Relaxed surfaces of ThOsSb3 (Pbcm)

Miller indices refer to the conventional cell with roughly a = 12.7 Å, b = 6.3 Å, c = 12.4 Å. A slab's termination, or an adsorbate's site, needn't be the most stable one. Unless it was free, the lattice is the bulk crystal's, which may come from another functional.

A (100) slab (8 Os, 24 Sb and 8 Th atoms), relaxed in r2SCAN with the first 16 atoms held:
40
Lattice="6.3281 0 0 0 12.4626 0 0 0 25.8159" pbc="T T F"
Sb 4.746 0 11.175
Sb 4.746 6.231 11.175
Sb 1.656 3.116 11.358
Sb 1.508 9.347 11.358
Os 6.131 1.687 12.779
Os 6.131 4.544 12.779
Os 3.361 7.919 12.779
Os 3.361 10.775 12.779
Sb 3.88 3.116 13.413
Sb 5.612 9.347 13.413
Sb 1.582 0 13.875
Sb 1.582 6.231 13.875
Sb 4.746 0 14.415
Sb 4.746 6.231 14.415
Sb 0.716 3.116 14.878
Sb 2.448 9.347 14.878
Sb 2.984 1.487 7.739
Sb 2.984 4.744 7.739
Sb 0.18 7.719 7.739
Sb 0.18 10.975 7.739
Sb 0.102 1.482 7.873
Sb 0.102 4.749 7.873
Sb 3.063 7.713 7.873
Sb 3.063 10.981 7.873
Th 4.689 3.116 10.205
Th 4.804 9.347 10.205
Th 1.582 0 10.456
Th 1.582 6.231 10.456
Os 3.017 1.681 15.584
Os 3.017 4.55 15.584
Os 0.147 7.912 15.584
Os 0.147 10.782 15.584
Sb 1.582 0 17.21
Sb 1.582 6.231 17.21
Th 4.746 0 17.469
Th 4.746 6.231 17.469
Th 1.364 3.116 17.745
Th 1.8 9.347 17.745
Sb 4.502 3.116 17.866
Sb 4.99 9.347 17.866

A (100) slab (8 Os, 24 Sb and 8 Th atoms), relaxed in r2SCAN with the first 16 atoms held:
40
Lattice="6.3281 0 0 0 12.4626 0 0 0 28.2557" pbc="T T F"
Os 6.131 1.687 12.779
Os 6.131 4.544 12.779
Os 3.361 7.919 12.779
Os 3.361 10.775 12.779
Sb 3.88 3.116 13.413
Sb 5.612 9.347 13.413
Sb 1.582 0 13.875
Sb 1.582 6.231 13.875
Sb 4.746 0 14.415
Sb 4.746 6.231 14.415
Sb 0.716 3.116 14.878
Sb 2.448 9.347 14.878
Os 2.967 1.687 15.512
Os 2.967 4.544 15.512
Os 0.197 7.919 15.512
Os 0.197 10.775 15.512
Sb 0.16 4.537 7.707
Sb 2.982 5.096 7.723
Sb 3.004 10.768 7.707
Sb 0.182 11.327 7.723
Sb 0.71 1.771 8.278
Sb 2.454 8.002 8.278
Th 4.735 3.19 10.255
Th 4.757 9.421 10.255
Th 1.586 6.092 10.546
Th 1.578 12.323 10.546
Sb 4.734 0.038 11.134
Sb 4.758 6.269 11.134
Sb 1.709 3.008 11.352
Sb 1.455 9.24 11.352
Sb 4.848 3.227 16.881
Sb 4.644 9.458 16.881
Sb 1.515 0.022 17.232
Sb 1.649 6.254 17.232
Th 4.663 0.117 17.703
Th 4.829 6.348 17.703
Th 1.567 3.121 17.924
Th 1.597 9.352 17.924
Sb 4.396 2.892 19.654
Sb 5.096 9.123 19.654

A (210) slab (24 Os, 72 Sb and 24 Th atoms), relaxed in r2SCAN with the first 43 atoms held:
120
Lattice="12.4626 0 0 0 17.8842 0 0 0 28.5199" pbc="T T F"
Th 9.347 10.478 11.768
Sb 1.539 13.467 12.281
Sb 4.692 13.467 12.281
Sb 7.77 13.315 12.383
Sb 10.923 13.315 12.383
Th 3.116 16.304 12.896
Th 9.347 16.19 13.01
Sb 9.347 7.59 13.134
Sb 3.116 7.486 13.239
Sb 0 3.139 13.259
Sb 6.231 3.139 13.259
Sb 3.116 4.46 13.356
Os 7.919 5.275 13.439
Os 10.775 5.275 13.439
Sb 0 16.876 13.583
Sb 6.231 16.876 13.583
Os 7.919 1.105 13.739
Os 10.775 1.105 13.739
Th 0 8.213 13.862
Th 6.231 8.213 13.862
Sb 1.539 11.203 14.492
Sb 4.692 11.203 14.492
Sb 3.116 1.186 14.555
Sb 9.347 3.234 14.58
Sb 7.77 11.101 14.643
Sb 10.923 11.101 14.643
Th 0 14.092 15.273
Th 6.231 14.092 15.273
Os 1.687 3.315 15.395
Os 4.544 3.315 15.395
Sb 0 5.429 15.552
Sb 6.231 5.429 15.552
Os 1.687 17.029 15.696
Os 4.544 17.029 15.696
Sb 9.347 17.844 15.779
Sb 0 1.281 15.876
Sb 6.231 1.281 15.876
Sb 9.347 14.819 15.896
Sb 3.116 14.714 16.001
Th 3.116 6.114 16.125
Th 9.347 6 16.239
Sb 1.539 8.989 16.752
Sb 4.692 8.989 16.752
Sb 1.421 17.881 7.922
Sb 4.81 17.881 7.922
Sb 7.683 17.827 8.001
Sb 11.011 17.827 8.001
Sb 9.347 12.017 8.19
Th 3.116 2.769 8.646
Th 9.347 2.83 8.727
Sb 6.369 7.819 8.74
Sb 12.325 7.819 8.74
Sb 3.116 8.81 8.765
Sb 3.116 11.762 8.765
Sb 0.024 3.567 9.002
Sb 6.207 3.567 9.002
Os 7.973 10.039 9.239
Os 10.721 10.039 9.239
Os 7.901 5.592 9.416
Os 10.793 5.592 9.416
Th 6.313 12.525 9.537
Th 12.381 12.525 9.537
Sb 3.116 5.621 9.814
Sb 1.617 15.688 9.804
Sb 4.614 15.688 9.804
Sb 9.347 7.77 9.863
Sb 7.841 15.651 9.951
Sb 10.853 15.651 9.951
Th 0.002 0.726 10.823
Th 6.229 0.726 10.823
Os 1.741 7.79 10.916
Os 4.491 7.79 10.916
Os 1.708 3.61 11.221
Os 4.524 3.61 11.221
Sb 0.032 9.835 11.171
Sb 6.199 9.835 11.171
Sb 9.347 4.509 11.316
Sb 9.347 1.344 11.437
Sb 0.065 5.761 11.406
Sb 6.167 5.761 11.406
Sb 3.116 1.302 11.561
Th 3.116 10.538 11.65
Sb 7.768 8.818 16.877
Sb 10.926 8.818 16.877
Th 3.116 11.888 17.449
Th 9.347 11.754 17.487
Sb 9.347 3.181 17.657
Sb 6.303 16.554 17.729
Sb 12.391 16.554 17.729
Sb 3.116 3.049 17.848
Sb 3.116 17.797 17.776
Os 7.939 0.826 17.925
Os 10.755 0.826 17.925
Sb 6.255 12.475 17.984
Sb 12.439 12.475 17.984
Th 0.042 3.736 18.17
Th 6.189 3.736 18.17
Os 7.964 14.503 18.222
Os 10.73 14.503 18.222
Sb 1.486 6.709 19.046
Sb 4.745 6.709 19.046
Sb 7.633 6.692 19.143
Sb 11.06 6.692 19.143
Sb 3.116 14.564 19.348
Sb 9.347 16.605 19.293
Th 0.089 9.79 19.613
Th 6.143 9.79 19.613
Os 1.681 16.764 19.732
Os 4.55 16.764 19.732
Os 1.74 12.302 19.947
Os 4.491 12.302 19.947
Sb 6.277 0.991 20.16
Sb 12.417 0.991 20.16
Th 9.347 1.479 20.395
Sb 9.347 10.513 20.374
Sb 9.347 13.459 20.368
Sb 0.107 14.498 20.432
Sb 6.125 14.498 20.432
Th 3.116 1.155 20.529
Sb 3.116 10.302 20.959

A (101) slab (16 Os, 48 Sb and 16 Th atoms), relaxed in r2SCAN:
80
Lattice="6.3281 0 0 0 17.7476 0 0 0 33.6302" pbc="T T F"
Sb 1.947 2.525 7.512
Sb 1.942 6.182 8.154
Os 0.184 4.165 8.34
Th 4.877 1.742 8.617
Sb 0.09 16.458 8.972
Sb 3.063 16.574 9.043
Sb 4.312 4.935 9.573
Th 4.788 13.727 9.847
Sb 1.584 8.932 9.884
Os 0.043 6.521 9.961
Sb 4.799 8.642 10.294
Sb 1.636 12.849 10.253
Os 6.126 10.915 10.534
Th 1.553 3.799 10.622
Sb 0.124 0.884 11.303
Sb 3.205 0.85 11.26
Sb 3.909 11.468 11.858
Th 1.574 15.719 11.976
Sb 1.556 6.693 12.166
Os 2.964 8.974 12.346
Os 6.188 12.985 12.428
Sb 4.742 15.29 12.53
Th 4.726 6.121 12.702
Sb 0.749 10.453 12.916
Sb 0.048 3.175 13.493
Sb 3.215 3.173 13.507
Th 4.823 0.34 14.126
Sb 4.828 8.938 14.339
Os 3.024 10.965 14.366
Sb 1.639 13.32 14.423
Sb 4.79 12.944 14.784
Os 3.39 15.284 14.865
Sb 1.533 17.296 14.854
Th 1.524 8.166 15.078
Sb 3.099 5.323 15.652
Sb 6.243 5.315 15.679
Sb 5.646 15.835 16.29
Th 1.587 2.428 16.408
Sb 1.596 10.998 16.663
Os 0.234 13.336 16.759
Os 3.398 17.294 16.871
Sb 4.76 1.884 16.967
Th 4.751 10.454 17.222
Sb 2.482 14.795 17.34
Sb 3.079 7.568 17.951
Sb 6.263 7.559 17.979
Th 4.688 4.717 18.552
Sb 4.697 13.334 18.776
Os 0.226 15.346 18.765
Sb 1.625 17.686 18.847
Sb 4.803 17.31 19.207
Os 6.188 1.918 19.264
Sb 1.664 3.944 19.291
Th 1.659 12.543 19.504
Sb 0.051 9.709 20.123
Sb 3.212 9.707 20.137
Sb 3.913 2.429 20.714
Th 1.562 6.761 20.928
Sb 1.578 15.339 21.101
Os 3.024 17.644 21.202
Os 6.128 3.908 21.285
Sb 4.721 6.189 21.465
Th 4.738 14.911 21.655
Sb 0.745 1.414 21.773
Sb 3.288 11.998 22.327
Sb 0.041 12.032 22.37
Th 4.717 9.084 23.008
Os 2.962 1.967 23.096
Sb 1.635 4.24 23.336
Sb 4.8 0.033 23.377
Sb 4.748 3.95 23.747
Os 3.207 6.361 23.669
Th 1.624 16.903 23.783
Sb 1.148 7.947 24.057
Sb 6.227 14.055 24.588
Sb 3.254 14.172 24.659
Th 1.713 11.14 25.013
Os 3.348 8.718 25.29
Sb 5.106 6.7 25.477
Sb 5.112 10.357 26.118

A (211) slab (24 Os, 72 Sb and 24 Th atoms), relaxed in r2SCAN:
120
Lattice="13.9772 0 0 5.7301 16.9413 0 0 0 28.0691" pbc="T T F"
Sb 5.731 2.895 7.803
Sb 10.502 16.939 7.976
Sb 13.956 11.975 8.221
Sb 10.34 6.617 8.333
Sb 6.878 11.572 8.274
Th 7.862 8.477 8.518
Sb 12.046 1.841 8.65
Sb 1.906 2.801 8.62
Th 13.229 15.351 8.743
Sb 8.964 2.873 8.922
Sb 6.272 15.769 8.948
Sb 16.648 10.855 9.006
Sb 9.708 11.001 9.081
Os 11.18 4.349 9.412
Sb 6.248 5.901 9.365
Th 8.968 14.171 9.402
Os 9.803 0.426 9.493
Os 4.092 4.252 9.512
Th 3.521 7.411 9.497
Os 2.692 0.285 9.71
Sb 12.571 10.079 9.961
Sb 16.099 14.846 10.088
Os 13.643 3.593 10.195
Th 12.985 6.583 10.208
Os 6.706 3.345 10.345
Sb 5.478 9.942 10.287
Os 18.11 16.609 10.3
Th 4.88 13.24 10.504
Os 11.024 16.331 10.602
Sb 1.849 5.083 10.68
Sb 7.567 0.854 10.83
Sb 4.414 1.954 10.866
Sb 0.536 1.208 11.028
Sb 11.797 13.796 11.055
Th 8.979 5.492 11.172
Sb 15.263 9.067 11.219
Th 14.654 12.273 11.385
Sb 8.322 8.844 11.549
Sb 10.69 1.033 11.929
Sb 11.656 3.85 11.917
Sb 7.683 13.057 12.046
Sb 8.694 15.951 12.003
Th 4.757 4.763 12.346
Sb 11.11 8.018 12.386
Sb 4.003 8.001 12.532
Th 10.421 11.281 12.457
Sb 18.795 15.876 12.794
Sb 7.51 3.178 12.961
Sb 15.025 15.032 12.992
Sb 17.377 11.921 13.093
Sb 11.85 16.244 13.225
Os 8.429 0.645 13.378
Th 14.521 3.761 13.378
Sb 13.897 7.163 13.375
Os 1.237 0.442 13.534
Th 6.202 10.334 13.501
Sb 6.851 7.038 13.554
Os 12.732 13.671 13.59
Os 5.54 13.459 13.719
Sb 3.381 2.168 13.762
Sb 13.113 11.071 14.307
Os 16.684 16.722 14.35
Sb 9.643 6.201 14.515
Os 15.257 12.797 14.535
Os 9.493 16.509 14.479
Th 10.293 2.905 14.568
Sb 2.598 6.076 14.695
Th 15.95 9.478 14.691
Os 8.065 12.594 14.691
Sb 10.374 13.937 14.844
Sb 13.094 1.318 14.976
Sb 8.984 10.061 15.108
Sb 7.199 15.149 15.077
Sb 17.406 14.304 15.275
Sb 12.491 5.239 15.538
Th 6.073 1.958 15.612
Sb 5.384 5.221 15.683
Th 11.738 8.476 15.723
Sb 8.812 0.182 16.023
Sb 5.804 12.206 16.14
Sb 13.53 14.229 16.066
Sb 4.838 9.389 16.152
Sb 8.172 4.395 16.52
Th 1.84 0.966 16.684
Sb 15.208 4.172 16.85
Th 7.516 7.747 16.897
Sb 15.958 12.031 17.041
Sb 10.427 16.385 17.014
Sb 12.08 11.285 17.203
Sb 8.927 12.385 17.24
Sb 14.645 8.156 17.389
Os 11.2 13.85 17.467
Th 11.614 -0.001 17.565
Os 9.788 9.894 17.724
Sb 11.016 3.297 17.782
Os 18.091 13.571 17.769
Th 3.509 6.656 17.861
Os 16.828 9.646 17.874
Sb 6.125 15.335 17.982
Sb 3.923 3.16 18.108
Os 13.802 12.955 18.359
Th 12.973 5.828 18.572
Os 12.402 8.988 18.557
Os 6.691 12.813 18.576
Sb 10.246 7.339 18.704
Os 5.314 8.89 18.657
Th 13.256 16.01 18.667
Sb 6.786 2.238 18.988
Sb 13.824 2.384 19.063
Sb 7.53 10.366 19.147
Sb 15.952 14.411 19.121
Th 8.995 14.83 19.327
Sb 14.589 10.438 19.449
Sb 4.448 11.398 19.419
Th 8.632 4.762 19.551
Sb 6.154 6.622 19.736
Sb 2.538 1.264 19.848
Sb 9.616 1.667 19.795
Sb 11.722 13.241 20.094
Sb 10.763 10.344 20.266
